Relaxed structures from a DFT study of an adlayer of atomic O on Sc/Si-terminated ScSi(010) (axes c < a < b)

They can include metastable forms and reference structures, such as a clean host or a free molecule. Learned potentials proposed many of the starting structures, and made any amorphous part.

A slab (O19Sc32Si32), relaxed in rev-vdW-DF2 with the first 32 atoms held:
83
Lattice="10.8048 0 0 -0.896 10.7675 0 0 0 22.5" pbc="T T F"
Sc 0.619 0.673 6
Sc 6.022 0.673 6
Sc 3.096 3.365 6
Sc 8.499 3.365 6
Sc 0.171 6.057 6
Sc 5.574 6.057 6
Sc 2.648 8.749 6
Sc 8.051 8.749 6
Si 3.321 0.673 6.562
Si 8.723 0.673 6.562
Si 0.395 3.365 6.562
Si 5.798 3.365 6.562
Si 2.873 6.057 6.562
Si 8.275 6.057 6.562
Si -0.053 8.749 6.562
Si 5.35 8.749 6.562
Si 4.559 2.019 8.182
Si 9.961 2.019 8.182
Si 1.634 4.711 8.182
Si 7.036 4.711 8.182
Si 4.111 7.403 8.182
Si 9.514 7.403 8.182
Si 1.186 10.095 8.182
Si 6.588 10.095 8.182
Sc 1.858 2.019 8.744
Sc 7.26 2.019 8.744
Sc 4.335 4.711 8.744
Sc 9.738 4.711 8.744
Sc 1.41 7.403 8.744
Sc 6.812 7.403 8.744
Sc 3.887 10.095 8.744
Sc 9.289 10.095 8.744
Sc 1.27 10.018 10.931
Sc 6.71 9.985 10.91
Sc 9.908 2.066 11.001
Sc 4.485 2.176 10.965
Sc 1.644 4.651 11.023
Sc 7.02 4.682 10.979
Sc 3.969 7.504 10.982
Sc 9.392 7.412 11.127
Si 1.855 1.952 11.321
Si 9.736 4.736 11.322
Si 7.232 1.958 11.421
Si 3.992 10.202 11.444
Si 4.351 4.889 11.455
Si 1.299 7.337 11.468
Si 6.648 7.349 11.59
Si 9.358 10.096 11.563
Si 6.275 0.554 13.028
Si 0.768 0.801 12.97
O 4.239 2.358 13.048
Si 8.458 3.513 12.971
O 1.536 4.399 13.109
Si 2.55 8.826 13.059
Si 2.889 3.375 13.275
Si -0.313 5.71 13.454
Si 7.866 9.155 13.532
O 10.452 1.912 13.567
O 9.577 7.14 13.605
Si 4.923 5.575 13.675
O 6.567 10.277 13.664
Sc 5.126 8.539 13.849
Sc 6.002 3.09 13.948
Sc 7.759 6.12 13.858
Sc -0.084 8.923 13.851
Sc 3.508 0.669 14.027
Sc 2.317 6.226 14.029
O 9.362 4.549 14.15
O 1.469 0.07 14.3
O 7.954 2.502 14.293
O 3.758 4.479 14.296
O 3.483 9.614 14.337
O 1.609 8.072 14.375
O 5.669 1.095 14.486
O 4.303 6.857 14.532
O 7.09 7.967 14.455
O 2.266 2.474 14.565
O 6.21 5.064 14.622
O 8.904 9.846 14.642
O 0.576 5.616 14.912
Sc 0.448 3.373 14.967
Sc 9.253 1.116 15.051
O 10.272 2.237 16.162

A slab (O19Sc32Si32), relaxed in rev-vdW-DF2 with the first 32 atoms held:
83
Lattice="10.8048 0 0 -0.896 10.7675 0 0 0 22.5" pbc="T T F"
Sc 0.619 0.673 6
Sc 6.022 0.673 6
Sc 3.096 3.365 6
Sc 8.499 3.365 6
Sc 0.171 6.057 6
Sc 5.574 6.057 6
Sc 2.648 8.749 6
Sc 8.051 8.749 6
Si 3.321 0.673 6.562
Si 8.723 0.673 6.562
Si 0.395 3.365 6.562
Si 5.798 3.365 6.562
Si 2.873 6.057 6.562
Si 8.275 6.057 6.562
Si -0.053 8.749 6.562
Si 5.35 8.749 6.562
Si 4.559 2.019 8.182
Si 9.961 2.019 8.182
Si 1.634 4.711 8.182
Si 7.036 4.711 8.182
Si 4.111 7.403 8.182
Si 9.514 7.403 8.182
Si 1.186 10.095 8.182
Si 6.588 10.095 8.182
Sc 1.858 2.019 8.744
Sc 7.26 2.019 8.744
Sc 4.335 4.711 8.744
Sc 9.738 4.711 8.744
Sc 1.41 7.403 8.744
Sc 6.812 7.403 8.744
Sc 3.887 10.095 8.744
Sc 9.289 10.095 8.744
Sc 4.637 2.045 10.919
Sc 1.158 10.004 10.885
Sc 6.596 10.019 10.931
Sc 7.168 4.686 10.963
Sc 3.884 7.507 10.986
Sc 10.01 2.094 11.1
Sc 9.294 7.471 11.195
Sc 1.898 4.59 11.309
Si 7.343 2.056 11.418
Si 9.94 4.786 11.374
Si 6.521 7.231 11.439
Si 1.252 7.303 11.411
Si 9.302 10.129 11.398
Si 3.863 10.151 11.359
Si 2.024 1.878 11.507
Si 4.904 5.414 12.372
Si 6.12 0.71 12.836
Si 0.635 0.626 13.035
Si 8.465 4.097 13.126
Si 2.381 8.915 13.054
Si 7.819 8.926 13.236
O 6.449 10.074 13.222
O 2.308 4.409 13.311
Si -0.16 6.015 13.346
O 10.256 1.73 13.504
O 9.524 7.383 13.463
Sc 5.009 8.549 13.768
Sc 3.369 0.755 13.852
Sc 2.425 6.45 13.974
Sc 6.102 3.221 14.098
O 3.443 9.81 14.221
O 6.991 7.884 14.284
O 8.716 9.831 14.332
O 1.425 0.097 14.395
O 6.335 1.169 14.447
O 8.19 2.977 14.372
O 9.518 4.98 14.374
O 1.481 8.214 14.381
O 3.98 2.607 14.543
Sc 8.509 0.873 14.6
Si 2.752 3.675 14.723
Si 4.897 5.684 14.85
Sc -0.413 8.761 14.918
Sc 8.19 6.499 15.116
O 4.402 7.208 15.108
Sc 10.313 2.961 15.217
O 6.32 5.1 15.386
O 1.466 3.135 15.5
O 3.477 4.981 15.477
O 9.479 1.521 16.11
O 9.437 7.541 16.091
